Relaxed point defects in Ca5Zr3F22 (P21212)

Each is one defect in a periodic cell, named by the atoms that it adds and removes. Nearby atoms may have rearranged, and its site needn't be the most stable one. Unless it was free, the lattice is the bulk crystal's, which may come from another functional.

One interstitial Mg atom (Ca20F88MgZr12, charge +2), loosely relaxed in r2SCAN:
121
Lattice="-7.3871 0 -9.8927 -7.3871 0 9.8927 -7.3871 9.9925 0" pbc="T T T"
F -8.92 1.532 -9.144
F -9.558 4.847 -8
Zr -12.88 7.112 -7.668
Zr -9.294 2.851 -7.429
F -14.282 8.652 -7.144
F -7.767 1.522 -6.918
F -14.249 6.265 -6.24
F -11.592 6.481 -6.194
F -5.303 1.072 -6.013
F -10.668 3.326 -6.033
F -8.055 3.774 -6.014
F -16.795 8.793 -5.911
F -13.126 3.994 -5.355
Ca -14.739 9.978 -5.288
F -9.035 6.08 -5.225
F -9.329 1.056 -4.704
Zr -14.796 4.987 -4.607
F -12.696 8.944 -4.621
Ca -11.101 5.017 -4.526
Zr -7.404 5.021 -4.469
F -13.185 6.117 -3.934
F -11.524 1.372 -3.827
F -9.062 3.957 -3.782
F -4.252 1.311 -3.695
F -6.881 1.55 -3.635
F -15.204 8.482 -3.619
F -17.832 8.98 -3.599
F -10.451 9.032 -3.553
F -10.646 6.609 -2.983
F -14.131 3.878 -2.947
F -15.487 6.086 -2.879
F -8.024 6.145 -2.798
F -11.551 3.656 -2.733
F -6.721 3.924 -2.741
Ca -9.274 2.099 -2.451
Ca -12.806 7.916 -2.516
Zr -12.899 2.102 -2.449
Zr -16.63 7.892 -2.23
Zr -9.225 7.898 -2.166
Zr -5.565 2.138 -2.14
F -13.014 0.103 -1.946
F -5.758 0.09 -1.68
F -16.33 9.877 -1.625
F -9.065 9.797 -1.345
F -11.229 1.633 -1.248
F -3.795 1.562 -1.155
F -7.346 1.939 -1.161
F -12.715 6.101 -1.161
F -14.813 7.865 -1.179
F -7.366 7.971 -1.182
F -18.322 8.45 -1.17
F -11.024 8.367 -1.178
F -9.274 3.841 -1.006
F -5.383 6.089 -1.008
F -16.24 3.671 -0.837
F -13.25 3.4 -0.71
Ca -14.741 5.427 -0.747
F -16.805 6.396 -0.745
F -9.323 6.469 -0.667
F -5.483 3.478 -0.556
Ca -7.369 5.038 -0.542
Ca -11.075 4.918 -0.224
Mg -14.823 2.486 -0.008
Ca -14.783 9.951 0.206
Ca -11.055 0.061 0.506
Ca -7.457 9.466 0.531
Ca -11.141 9.93 0.528
F -9.179 1.472 0.618
F -20.214 8.522 0.654
F -13.032 8.468 0.687
F -13.479 1.281 0.802
F -5.632 1.105 0.995
F -16.575 8.851 1.056
F -11.137 2.909 1.171
F -7.554 3.447 1.188
F -14.689 6.534 1.213
F -7.288 6.712 1.184
F -18.475 6.871 1.237
F -11.162 6.886 1.151
F -9.363 8.784 1.242
F -3.615 2.953 1.289
F -14.877 3.592 1.487
F -12.694 5.042 1.627
F -9.555 4.837 1.659
F -5.379 5.087 1.675
Zr -9.28 2.83 2.173
Zr -12.912 7.058 2.212
Ca -5.699 2.84 2.421
Ca -9.287 6.974 2.533
Ca -16.535 7.101 2.506
Ca -12.935 2.959 2.653
F -10.414 1.046 2.793
F -2.953 1.003 2.786
F -7.803 1.472 2.818
F -14.362 8.413 2.905
F -11.707 8.792 2.851
F -19.074 8.85 2.868
F -10.695 3.424 3.635
F -11.521 6.412 3.631
F -8.057 3.819 3.65
F -14.142 6.038 3.664
F -5.263 1.03 3.783
F -16.818 8.854 3.982
Ca -14.733 9.948 4.516
Zr -11.029 9.966 4.522
Zr -11.043 0.008 4.56
F -9.103 6.02 4.643
F -13.114 3.894 4.761
F -9.366 1.109 5.188
F -12.687 8.949 5.276
Ca -11.101 4.973 5.37
F -6.694 1.61 5.88
F -9.07 3.886 5.988
F -13.134 6.124 5.986
F -15.268 8.583 6.301
F -10.69 6.603 6.91
F -11.439 3.581 7.212
Ca -9.504 2.08 7.291
Ca -12.801 7.864 7.447
F -7.446 1.673 8.216
Ca -11.075 4.907 9.803

One interstitial Mg atom (Ca20F88MgZr12), loosely relaxed in r2SCAN:
121
Lattice="-7.3871 0 -9.8927 -7.3871 0 9.8927 -7.3871 9.9925 0" pbc="T T T"
Ca -14.763 9.946 -9.753
Zr -9.297 2.923 -7.786
Zr -12.893 7.069 -7.742
F -14.376 8.478 -7.174
F -7.839 1.608 -6.678
F -11.539 6.472 -6.274
F -10.586 3.488 -6.215
F -8.101 3.978 -6.234
F -14.149 6.202 -6.22
F -5.369 1.038 -6.005
F -16.778 8.913 -5.993
Ca -14.678 9.68 -5.368
F -13.097 3.936 -5.277
F -9.135 6.094 -5.195
Mg -8.048 2.501 -4.96
F -9.331 1.116 -4.552
Zr -14.777 4.997 -4.568
F -12.706 8.851 -4.627
Ca -11.118 5.005 -4.547
Zr -7.344 5.216 -4.518
F -9.008 3.747 -3.867
F -13.121 6.094 -3.895
F -6.901 1.502 -3.828
F -4.303 1.19 -3.699
F -17.812 8.811 -3.677
F -10.438 8.816 -3.681
F -11.657 1.173 -3.634
F -15.19 8.403 -3.633
F -6.669 3.866 -2.895
F -11.473 3.491 -2.794
F -14.117 3.885 -2.838
F -15.43 6.058 -2.806
F -10.67 6.467 -2.823
F -8.037 6.068 -2.71
Ca -12.832 7.872 -2.427
Zr -12.988 2.124 -2.209
Ca -9.494 2.075 -2.159
Zr -5.522 2.134 -2.207
Zr -16.599 7.842 -2.183
Zr -9.219 7.868 -2.196
F -13.234 0.08 -1.731
F -5.811 0.101 -1.743
F -16.364 9.882 -1.681
F -8.975 9.903 -1.703
F -7.375 1.973 -1.29
F -3.795 1.543 -1.194
F -14.77 1.965 -1.189
F -14.802 8.01 -1.173
F -7.412 8.017 -1.189
F -18.342 8.442 -1.193
F -10.964 8.469 -1.2
F -11.331 1.485 -1.085
F -16.687 3.817 -0.997
F -9.327 3.907 -0.982
F -12.868 6.126 -1.031
F -5.46 6.13 -1.049
F -5.482 3.513 -0.663
F -12.891 3.514 -0.649
Ca -14.774 4.981 -0.557
Ca -7.383 5.01 -0.592
F -16.679 6.456 -0.649
F -9.315 6.507 -0.622
Ca -11.101 5.041 -0.184
Ca -14.767 9.976 0.187
F -9.173 1.484 0.581
F -20.363 8.473 0.605
F -12.97 8.521 0.604
Ca -18.495 9.928 0.65
Ca -11.077 9.984 0.587
F -1.726 1.428 0.71
F -5.623 1.132 1.017
F -16.543 8.853 1.031
F -9.152 8.853 1.021
F -13.06 1.082 1.104
F -11.028 3.032 1.122
F -3.706 3.011 1.159
F -7.508 3.433 1.155
F -14.659 6.548 1.197
F -7.268 6.494 1.178
F -18.481 6.952 1.157
F -11.107 6.988 1.172
F -14.85 3.405 1.257
F -16.885 4.928 1.601
F -5.285 5.052 1.648
F -9.485 4.904 1.684
F -12.679 5.103 1.674
Zr -9.245 2.867 2.166
Zr -12.909 7.154 2.181
Ca -12.889 2.895 2.419
Ca -9.158 7.093 2.421
Ca -5.667 2.864 2.457
Ca -16.529 7.103 2.452
F -10.449 1.099 2.777
F -7.815 1.473 2.819
F -14.346 8.6 2.758
F -19.13 8.86 2.813
F -11.717 8.917 2.805
F -3.013 1.135 2.87
F -10.653 3.466 3.606
F -7.995 3.821 3.638
F -11.53 6.523 3.627
F -14.162 6.333 3.681
F -5.354 1.105 3.916
F -16.796 8.897 3.871
Zr -18.446 9.983 4.549
F -13.171 3.918 4.556
F -9.055 6.069 4.613
Ca -14.77 9.976 4.552
Zr -11.088 9.984 4.561
F -9.396 1.067 5.233
Ca -11.063 4.992 5.297
F -12.751 8.932 5.265
F -9.042 3.887 5.959
F -12.996 6.13 6.009
F -6.938 1.522 6.214
F -15.222 8.419 6.224
F -11.442 3.525 7.055
F -10.636 6.455 7.051
Ca -9.323 2.109 7.403
Ca -12.824 7.903 7.448
Ca -11.082 4.992 9.636

One interstitial Mg atom (Ca20F88MgZr12, charge +1, atomic moments summing to 0.8 μB), loosely relaxed in r2SCAN:
121
Lattice="-7.3871 0 -9.8927 -7.3871 0 9.8927 -7.3871 9.9925 0" pbc="T T T"
Ca -14.758 9.939 -9.752
Zr -9.295 2.931 -7.797
Zr -12.892 7.057 -7.741
F -14.364 8.461 -7.142
F -7.875 1.624 -6.655
F -8.125 3.978 -6.27
F -11.554 6.466 -6.27
F -10.571 3.456 -6.223
F -14.147 6.171 -6.225
F -5.347 1.051 -5.999
F -16.797 8.921 -5.981
Ca -14.675 9.694 -5.365
F -13.102 3.921 -5.263
F -9.144 6.101 -5.207
Mg -8.062 2.543 -4.93
F -9.348 1.133 -4.551
Zr -14.771 4.994 -4.571
F -12.693 8.852 -4.641
Ca -11.099 5.001 -4.542
Zr -7.343 5.197 -4.519
F -13.132 6.094 -3.907
F -6.888 1.518 -3.837
F -9.063 3.762 -3.837
F -4.302 1.166 -3.693
F -17.818 8.841 -3.688
F -10.436 8.838 -3.686
F -11.663 1.156 -3.649
F -15.2 8.417 -3.635
F -11.498 3.472 -2.802
F -14.123 3.886 -2.842
F -6.662 3.871 -2.847
F -15.419 6.065 -2.824
F -10.671 6.485 -2.838
F -8.042 6.079 -2.701
Ca -12.834 7.871 -2.431
Zr -12.998 2.118 -2.201
Zr -5.528 2.141 -2.204
Zr -16.599 7.846 -2.182
Zr -9.212 7.865 -2.197
Ca -9.496 2.087 -2.133
F -13.241 0.079 -1.744
F -5.808 0.112 -1.749
F -16.376 9.879 -1.671
F -8.981 9.9 -1.693
F -7.368 1.961 -1.284
F -3.806 1.545 -1.192
F -14.775 1.961 -1.187
F -14.805 8.014 -1.175
F -7.417 8.015 -1.179
F -18.345 8.434 -1.202
F -10.964 8.465 -1.209
F -11.346 1.48 -1.086
F -16.69 3.813 -0.999
F -9.334 3.908 -0.955
F -12.867 6.123 -1.044
F -5.458 6.133 -1.041
F -12.9 3.509 -0.652
F -5.467 3.494 -0.66
F -16.677 6.458 -0.659
Ca -14.774 4.989 -0.563
Ca -7.385 5.017 -0.603
F -9.323 6.515 -0.618
Ca -11.104 5.046 -0.179
Ca -14.772 9.964 0.209
F -9.175 1.482 0.582
F -20.361 8.468 0.622
F -12.966 8.517 0.61
Ca -18.498 9.921 0.65
Ca -11.076 9.968 0.573
F -1.723 1.432 0.73
F -5.617 1.125 1.022
F -9.148 8.859 1.037
F -13.065 1.078 1.116
F -11.027 3.029 1.129
F -16.547 8.847 1.05
F -3.694 3.006 1.157
F -14.864 3.394 1.245
F -7.513 3.433 1.152
F -7.263 6.495 1.181
F -14.657 6.562 1.181
F -18.478 6.946 1.165
F -11.112 6.997 1.176
F -16.884 4.91 1.578
F -5.281 5.048 1.642
F -9.488 4.901 1.696
F -12.684 5.112 1.655
Zr -9.242 2.869 2.159
Zr -12.915 7.147 2.182
Ca -12.892 2.909 2.421
Ca -5.677 2.871 2.446
Ca -9.154 7.086 2.42
Ca -16.519 7.087 2.473
F -10.441 1.082 2.781
F -7.812 1.48 2.827
F -14.328 8.611 2.764
F -19.124 8.856 2.826
F -11.709 8.927 2.824
F -3.016 1.124 2.875
F -10.616 3.441 3.617
F -7.981 3.826 3.638
F -14.17 6.32 3.645
F -11.526 6.539 3.623
F -5.324 1.111 3.925
F -16.81 8.891 3.885
F -13.106 3.97 4.505
Zr -18.447 9.981 4.542
F -9.033 6.074 4.621
Ca -14.776 9.973 4.555
Zr -11.082 9.99 4.564
F -9.416 1.078 5.214
F -12.721 8.924 5.233
Ca -11.07 4.991 5.285
F -9.021 3.883 5.953
F -12.974 6.125 6.015
F -6.94 1.528 6.207
F -15.222 8.434 6.231
F -11.449 3.5 7.03
F -10.615 6.47 7.029
Ca -9.328 2.104 7.401
Ca -12.839 7.886 7.442
Ca -11.085 5.001 9.619
